Relaxed structures from a DFT study of interstitial Co at the Lomer edge dislocation in Si (Fd-3m)

They can include metastable forms and reference structures, such as a clean host or a free molecule. Learned potentials proposed many of the starting structures, and made any amorphous part.

The defect in the dipole's cell (CoSi560, charge -3), relaxed in r2SCAN:
561
Lattice="19.118 -19.3038 -1.9265 19.1181 19.3038 1.9234 0 0 15.3992" pbc="T T T"
Si 19.214 -17.242 -0.003
Si 21.228 -15.864 -0.003
Si 17.418 -15.816 -0.015
Si 15.895 -11.684 -0.002
Si 19.636 -11.737 -0.004
Si 23.477 -11.734 -0.005
Si 12.126 -11.562 -0.001
Si 25.452 -10.369 -0.005
Si 14.05 -10.297 -0.002
Si 17.785 -10.322 -0.002
Si 21.559 -10.346 -0.004
Si 8.278 -6.474 -0.001
Si 12.121 -6.472 -0.001
Si 15.833 -6.309 -0.002
Si 19.534 -6.199 -0.004
Si 23.39 -6.172 -0.005
Si 27.343 -6.026 0.007
Si 31.27 -6.017 0.022
Si 10.199 -5.239 -0.001
Si 6.495 -5.024 -0.001
Si 13.904 -5.021 -0.001
Si 17.586 -4.814 -0.003
Si 21.394 -4.806 -0.003
Si 25.275 -4.741 -0.002
Si 33.339 -4.724 0.017
Si 29.302 -4.549 0.03
Si 9.012 -1.243 -0.001
Si 11.395 -1.238 0
Si 5.418 -0.764 0
Si 14.985 -0.764 -0.002
Si 1.546 -0.706 0.001
Si 18.837 -0.713 -0.003
Si 22.694 -0.674 -0.005
Si 35.906 -0.664 0.003
Si 26.61 -0.536 -0.01
Si 31.938 -0.583 0.074
Si 18.874 -18.588 1.924
Si 17.593 -14.476 1.923
Si 21.406 -14.493 1.923
Si 19.542 -13.101 1.923
Si 23.406 -13.133 1.922
Si 15.827 -12.996 1.924
Si 10.197 -9.016 1.924
Si 14.053 -9.012 1.924
Si 17.787 -8.985 1.923
Si 21.558 -8.956 1.922
Si 25.45 -8.935 1.918
Si 29.307 -8.921 1.923
Si 8.264 -7.75 1.925
Si 12.129 -7.749 1.924
Si 15.897 -7.623 1.924
Si 19.633 -7.565 1.922
Si 23.474 -7.57 1.922
Si 27.367 -7.479 1.928
Si 10.203 -3.992 1.924
Si 6.594 -3.722 1.924
Si 13.813 -3.718 1.924
Si 17.387 -3.459 1.922
Si 21.187 -3.438 1.922
Si 25.088 -3.345 1.918
Si 33.511 -3.332 1.948
Si 8.515 -2.477 1.924
Si 11.891 -2.475 1.925
Si 4.998 -2.098 1.926
Si 15.412 -2.097 1.923
Si 19.192 -2.053 1.923
Si 23.018 -2.023 1.922
Si 35.602 -2.018 1.93
Si 26.949 -1.891 1.905
Si 7.953 1.899 1.923
Si 12.448 1.902 1.924
Si 3.953 2.026 1.923
Si 16.434 2.032 1.924
Si 20.284 2.058 1.923
Si 24.077 2.1 1.923
Si 34.566 2.133 1.903
Si 27.625 2.459 1.935
Si 30.999 2.47 1.928
Si 10.205 3.116 1.923
Si 6.057 3.346 1.923
Si 14.342 3.349 1.925
Si 18.28 3.438 1.924
Si 22.098 3.46 1.924
Si 25.697 3.704 1.927
Si 32.926 3.714 1.922
Si 29.309 3.983 1.925
Si 8.261 7.489 1.923
Si 12.126 7.492 1.924
Si 16.031 7.571 1.921
Si 19.869 7.564 1.924
Si 23.609 7.616 1.923
Si 27.378 7.74 1.923
Si 10.195 8.935 1.925
Si 14.059 8.933 1.92
Si 17.949 8.958 1.923
Si 21.72 8.98 1.923
Si 25.454 9.003 1.923
Si 29.311 9.006 1.923
Si 23.684 12.992 1.923
Si 16.107 13.144 1.929
Si 19.976 13.109 1.925
Si 18.114 14.501 1.929
Si 21.931 14.486 1.925
Si 29.106 -3.133 1.963
Si 31.648 -1.888 2.072
Si 21.229 -15.864 3.848
Si 19.637 -11.736 3.85
Si 23.478 -11.733 3.847
Si 12.126 -11.562 3.849
Si 25.454 -10.367 3.847
Si 14.05 -10.297 3.85
Si 17.785 -10.321 3.849
Si 21.559 -10.345 3.848
Si 8.28 -6.474 3.85
Si 12.121 -6.473 3.849
Si 15.832 -6.309 3.849
Si 19.532 -6.2 3.847
Si 23.39 -6.17 3.847
Si 31.288 -6.083 3.849
Si 27.336 -6.031 3.848
Si 10.2 -5.239 3.85
Si 6.497 -5.024 3.85
Si 13.903 -5.021 3.849
Si 17.584 -4.814 3.848
Si 21.39 -4.806 3.847
Si 33.346 -4.755 3.849
Si 25.271 -4.733 3.847
Si 29.321 -4.671 3.847
Co 30.099 -2.556 3.846
Si 9.015 -1.243 3.849
Si 11.397 -1.239 3.85
Si 14.985 -0.763 3.848
Si 18.835 -0.712 3.848
Si 22.691 -0.673 3.847
Si 26.616 -0.552 3.847
Si 35.938 -0.648 3.848
Si 32.133 -0.454 3.848
Si 7.56 0.548 3.849
Si 12.851 0.555 3.849
Si 3.623 0.673 3.85
Si 16.783 0.684 3.849
Si 20.639 0.717 3.849
Si 24.498 0.767 3.848
Si 34.192 0.858 3.848
Si 28.132 1.2 3.847
Si 30.532 1.219 3.848
Si 10.199 4.579 3.849
Si 6.181 4.745 3.848
Si 18.098 4.806 3.85
Si 21.91 4.815 3.849
Si 25.602 5.013 3.848
Si 33.017 5.017 3.848
Si 29.309 5.233 3.848
Si 8.24 6.044 3.849
Si 12.157 6.048 3.85
Si 16.104 6.173 3.85
Si 19.962 6.197 3.85
Si 23.672 6.301 3.848
Si 27.386 6.464 3.848
Si 31.232 6.466 3.847
Si 17.953 10.347 3.848
Si 21.724 10.317 3.848
Si 25.458 10.289 3.848
Si 14.061 10.361 3.842
Si 16.039 11.733 3.849
Si 19.88 11.739 3.849
Si 23.615 11.678 3.848
Si 12.143 11.804 3.849
Si 22.132 15.844 3.85
Si 19.214 -17.242 3.85
Si 17.418 -15.816 3.862
Si 15.895 -11.684 3.85
Si 5.426 -0.763 3.85
Si 1.565 -0.702 3.85
Si 14.211 4.745 3.85
Si 18.317 15.872 3.854
Si 20.328 17.253 3.851
Si 31.647 -1.888 5.624
Si 33.511 -3.332 5.749
Si 29.107 -3.13 5.731
Si 18.853 -18.59 5.772
Si 17.596 -14.472 5.785
Si 21.404 -14.494 5.775
Si 19.544 -13.098 5.78
Si 23.405 -13.134 5.773
Si 15.825 -12.998 5.776
Si 10.197 -9.016 5.775
Si 14.053 -9.012 5.775
Si 17.786 -8.985 5.775
Si 21.557 -8.956 5.773
Si 25.45 -8.936 5.776
Si 29.307 -8.921 5.773
Si 8.264 -7.751 5.775
Si 12.128 -7.749 5.775
Si 15.896 -7.623 5.775
Si 19.633 -7.565 5.773
Si 23.474 -7.57 5.772
Si 27.367 -7.48 5.767
Si 10.203 -3.991 5.774
Si 6.594 -3.722 5.775
Si 13.813 -3.717 5.774
Si 17.387 -3.458 5.772
Si 21.187 -3.437 5.772
Si 25.089 -3.344 5.775
Si 8.515 -2.477 5.774
Si 11.891 -2.475 5.775
Si 4.998 -2.098 5.775
Si 15.412 -2.096 5.774
Si 19.193 -2.053 5.774
Si 23.019 -2.023 5.774
Si 35.602 -2.018 5.766
Si 26.949 -1.89 5.79
Si 7.953 1.899 5.775
Si 12.448 1.902 5.775
Si 3.953 2.026 5.776
Si 16.434 2.032 5.775
Si 20.284 2.058 5.774
Si 24.077 2.1 5.774
Si 34.566 2.134 5.792
Si 27.624 2.459 5.76
Si 30.999 2.47 5.769
Si 10.205 3.116 5.775
Si 6.057 3.346 5.774
Si 14.342 3.349 5.776
Si 18.28 3.438 5.776
Si 22.098 3.461 5.775
Si 25.697 3.704 5.768
Si 32.926 3.715 5.774
Si 29.309 3.983 5.77
Si 8.26 7.488 5.774
Si 12.127 7.491 5.775
Si 16.029 7.572 5.776
Si 19.869 7.564 5.775
Si 23.609 7.616 5.773
Si 27.378 7.74 5.773
Si 10.194 8.933 5.775
Si 14.057 8.936 5.775
Si 17.949 8.958 5.775
Si 21.72 8.98 5.774
Si 25.454 9.004 5.774
Si 29.311 9.006 5.773
Si 23.687 12.991 5.774
Si 16.117 13.131 5.775
Si 19.983 13.107 5.775
Si 18.121 14.495 5.775
Si 21.936 14.486 5.774
Si 31.938 -0.583 7.621
Si 19.202 -17.249 7.699
Si 21.219 -15.867 7.698
Si 17.386 -15.848 7.696
Si 15.893 -11.686 7.701
Si 19.637 -11.736 7.704
Si 23.476 -11.734 7.7
Si 12.125 -11.564 7.701
Si 25.452 -10.369 7.699
Si 14.049 -10.298 7.7
Si 17.784 -10.323 7.7
Si 21.56 -10.345 7.7
Si 8.278 -6.473 7.7
Si 12.121 -6.471 7.699
Si 15.832 -6.308 7.699
Si 19.534 -6.198 7.698
Si 23.391 -6.171 7.697
Si 27.343 -6.026 7.687
Si 31.27 -6.017 7.674
Si 10.199 -5.238 7.699
Si 6.495 -5.024 7.7
Si 13.904 -5.02 7.7
Si 17.586 -4.814 7.698
Si 21.394 -4.805 7.697
Si 25.275 -4.74 7.695
Si 33.339 -4.724 7.68
Si 29.302 -4.549 7.663
Si 9.012 -1.243 7.699
Si 11.395 -1.238 7.7
Si 5.419 -0.764 7.701
Si 14.985 -0.763 7.699
Si 1.547 -0.706 7.7
Si 18.837 -0.713 7.699
Si 22.694 -0.673 7.7
Si 35.906 -0.664 7.693
Si 26.61 -0.536 7.706
Si 7.555 0.547 7.7
Si 12.851 0.555 7.7
Si 3.611 0.671 7.699
Si 16.784 0.684 7.7
Si 20.64 0.717 7.7
Si 24.492 0.775 7.707
Si 34.085 0.755 7.679
Si 28.106 1.227 7.69
Si 30.494 1.22 7.684
Si 10.199 4.58 7.7
Si 6.181 4.745 7.7
Si 14.211 4.745 7.701
Si 18.098 4.806 7.701
Si 21.91 4.815 7.7
Si 25.604 5.01 7.694
Si 33.014 5.017 7.698
Si 29.308 5.229 7.697
Si 8.24 6.044 7.7
Si 12.157 6.048 7.701
Si 16.104 6.174 7.702
Si 19.962 6.198 7.7
Si 23.674 6.299 7.697
Si 27.386 6.462 7.698
Si 31.229 6.466 7.698
Si 17.953 10.347 7.702
Si 21.724 10.317 7.699
Si 25.459 10.289 7.699
Si 14.061 10.361 7.709
Si 16.039 11.733 7.701
Si 19.88 11.739 7.7
Si 23.615 11.677 7.699
Si 12.143 11.804 7.701
Si 22.132 15.844 7.699
Si 18.317 15.872 7.695
Si 20.328 17.253 7.696
Si 18.848 -18.594 9.623
Si 17.578 -14.494 9.623
Si 21.4 -14.496 9.623
Si 19.532 -13.111 9.623
Si 23.402 -13.136 9.623
Si 15.821 -13.004 9.624
Si 10.195 -9.015 9.624
Si 14.052 -9.011 9.624
Si 17.786 -8.984 9.624
Si 21.559 -8.953 9.623
Si 25.452 -8.927 9.62
Si 29.309 -8.912 9.618
Si 8.263 -7.75 9.625
Si 12.127 -7.748 9.624
Si 15.896 -7.622 9.624
Si 19.633 -7.565 9.623
Si 23.474 -7.567 9.622
Si 27.375 -7.469 9.616
Si 10.202 -3.99 9.624
Si 6.589 -3.721 9.624
Si 13.815 -3.716 9.624
Si 17.397 -3.458 9.622
Si 21.211 -3.436 9.622
Si 25.15 -3.343 9.62
Si 33.455 -3.338 9.615
Si 29.302 -3.108 9.609
Si 8.512 -2.477 9.624
Si 11.891 -2.475 9.625
Si 4.99 -2.099 9.625
Si 15.417 -2.097 9.623
Si 19.207 -2.053 9.623
Si 23.054 -2.024 9.622
Si 35.565 -2.017 9.618
Si 27.043 -1.893 9.618
Si 31.559 -1.889 9.596
Si 7.949 1.898 9.625
Si 12.447 1.902 9.625
Si 3.945 2.024 9.625
Si 16.434 2.032 9.625
Si 20.283 2.058 9.625
Si 24.073 2.104 9.629
Si 34.516 2.086 9.612
Si 27.615 2.465 9.617
Si 30.994 2.454 9.613
Si 10.203 3.116 9.625
Si 6.052 3.345 9.624
Si 14.341 3.349 9.627
Si 18.28 3.438 9.626
Si 22.094 3.463 9.627
Si 25.69 3.709 9.622
Si 32.915 3.707 9.619
Si 29.308 3.976 9.619
Si 8.261 7.489 9.625
Si 12.126 7.492 9.626
Si 16.031 7.571 9.63
Si 19.869 7.565 9.626
Si 23.61 7.615 9.623
Si 27.379 7.738 9.624
Si 10.195 8.935 9.624
Si 14.059 8.933 9.631
Si 17.949 8.958 9.627
Si 21.721 8.979 9.624
Si 25.455 9.002 9.624
Si 29.311 9.005 9.624
Si 23.684 12.992 9.624
Si 16.107 13.144 9.621
Si 19.976 13.109 9.624
Si 18.114 14.501 9.62
Si 21.931 14.487 9.623
Si 19.201 -17.25 11.548
Si 21.218 -15.868 11.547
Si 17.386 -15.848 11.55
Si 15.893 -11.686 11.547
Si 19.636 -11.736 11.542
Si 23.478 -11.731 11.546
Si 12.125 -11.564 11.547
Si 25.455 -10.362 11.546
Si 14.048 -10.298 11.547
Si 17.784 -10.323 11.547
Si 21.559 -10.346 11.544
Si 8.277 -6.473 11.549
Si 12.121 -6.471 11.549
Si 15.834 -6.307 11.548
Si 19.538 -6.197 11.547
Si 23.396 -6.168 11.546
Si 27.345 -6.031 11.547
Si 31.265 -6.023 11.548
Si 10.199 -5.238 11.549
Si 6.493 -5.024 11.549
Si 13.904 -5.02 11.549
Si 17.588 -4.814 11.547
Si 21.399 -4.805 11.547
Si 25.285 -4.738 11.547
Si 33.329 -4.728 11.548
Si 29.302 -4.56 11.547
Si 9.011 -1.243 11.548
Si 11.395 -1.238 11.55
Si 14.988 -0.764 11.548
Si 1.542 -0.708 11.55
Si 18.842 -0.714 11.548
Si 22.704 -0.678 11.547
Si 35.9 -0.668 11.547
Si 26.644 -0.552 11.547
Si 31.955 -0.555 11.547
Si 7.553 0.546 11.549
Si 12.852 0.554 11.549
Si 3.607 0.669 11.549
Si 16.786 0.683 11.549
Si 20.646 0.714 11.548
Si 24.507 0.764 11.548
Si 34.089 0.763 11.547
Si 28.109 1.233 11.547
Si 30.495 1.233 11.548
Si 6.178 4.744 11.549
Si 21.907 4.819 11.55
Si 25.602 5.013 11.548
Si 33.011 5.007 11.547
Si 29.311 5.22 11.547
Si 8.239 6.045 11.55
Si 23.672 6.301 11.548
Si 27.389 6.458 11.548
Si 31.23 6.46 11.547
Si 21.722 10.317 11.549
Si 25.456 10.29 11.548
Si 14.047 10.383 11.546
Si 16.032 11.744 11.548
Si 19.877 11.74 11.549
Si 23.613 11.678 11.548
Si 12.124 11.845 11.539
Si 22.119 15.844 11.549
Si 18.29 15.871 11.548
Si 20.31 17.252 11.547
Si 5.415 -0.765 11.55
Si 10.197 4.58 11.55
Si 14.21 4.746 11.551
Si 18.097 4.806 11.552
Si 12.156 6.049 11.551
Si 16.103 6.174 11.554
Si 19.96 6.2 11.551
Si 17.947 10.352 11.55
Si 18.853 -18.591 13.475
Si 17.596 -14.473 13.461
Si 21.404 -14.494 13.47
Si 19.543 -13.099 13.466
Si 23.405 -13.135 13.469
Si 15.825 -12.998 13.472
Si 10.196 -9.016 13.473
Si 14.053 -9.012 13.472
Si 17.786 -8.986 13.471
Si 21.557 -8.957 13.469
Si 25.452 -8.928 13.473
Si 29.309 -8.912 13.476
Si 8.264 -7.751 13.474
Si 12.128 -7.749 13.473
Si 15.897 -7.623 13.472
Si 19.633 -7.566 13.471
Si 23.472 -7.569 13.47
Si 27.374 -7.469 13.478
Si 10.202 -3.99 13.474
Si 6.588 -3.721 13.474
Si 13.815 -3.716 13.474
Si 17.397 -3.458 13.472
Si 21.211 -3.436 13.471
Si 25.15 -3.343 13.472
Si 33.455 -3.338 13.481
Si 29.302 -3.108 13.484
Si 8.512 -2.477 13.473
Si 11.891 -2.475 13.474
Si 4.99 -2.099 13.475
Si 15.417 -2.097 13.473
Si 19.207 -2.054 13.473
Si 23.054 -2.024 13.472
Si 35.565 -2.017 13.477
Si 27.043 -1.893 13.476
Si 31.559 -1.889 13.499
Si 7.949 1.898 13.473
Si 12.447 1.901 13.474
Si 3.945 2.023 13.474
Si 16.434 2.031 13.474
Si 20.285 2.056 13.472
Si 24.073 2.103 13.468
Si 34.516 2.085 13.482
Si 27.615 2.465 13.477
Si 30.994 2.454 13.482
Si 10.202 3.115 13.474
Si 6.052 3.344 13.473
Si 14.341 3.348 13.475
Si 18.281 3.436 13.475
Si 22.095 3.462 13.471
Si 25.69 3.709 13.473
Si 32.915 3.707 13.476
Si 29.308 3.976 13.476
Si 8.262 7.494 13.473
Si 12.125 7.497 13.475
Si 16.024 7.58 13.475
Si 19.867 7.567 13.475
Si 23.609 7.615 13.474
Si 27.379 7.738 13.472
Si 10.195 8.943 13.474
Si 14.05 8.95 13.475
Si 17.946 8.962 13.475
Si 21.719 8.98 13.474
Si 25.454 9.002 13.472
Si 29.31 9.005 13.472
Si 23.682 12.993 13.473
Si 16.103 13.145 13.475
Si 19.973 13.11 13.474
Si 18.109 14.501 13.474
Si 21.928 14.487 13.474
Si 7.555 0.547 15.399
Si 12.851 0.554 15.399
Si 3.611 0.67 15.399
Si 16.784 0.683 15.399
Si 20.64 0.716 15.397
Si 24.492 0.775 15.39
Si 34.085 0.755 15.415
Si 28.107 1.227 15.404
Si 30.494 1.22 15.412
Si 10.199 4.58 15.397
Si 6.181 4.745 15.397
Si 14.211 4.746 15.399
Si 18.098 4.806 15.397
Si 21.911 4.815 15.398
Si 25.604 5.009 15.401
Si 33.014 5.017 15.397
Si 29.308 5.228 15.398
Si 8.24 6.046 15.397
Si 12.157 6.049 15.398
Si 16.104 6.173 15.397
Si 19.962 6.197 15.398
Si 23.674 6.299 15.399
Si 27.386 6.462 15.397
Si 31.229 6.465 15.396
Si 21.721 10.318 15.398
Si 25.457 10.289 15.397
Si 14.047 10.383 15.403
Si 17.947 10.352 15.4
Si 16.032 11.744 15.402
Si 19.876 11.741 15.399
Si 23.613 11.678 15.397
Si 12.124 11.845 15.409
Si 22.119 15.844 15.399
Si 18.29 15.871 15.401
Si 20.31 17.252 15.399
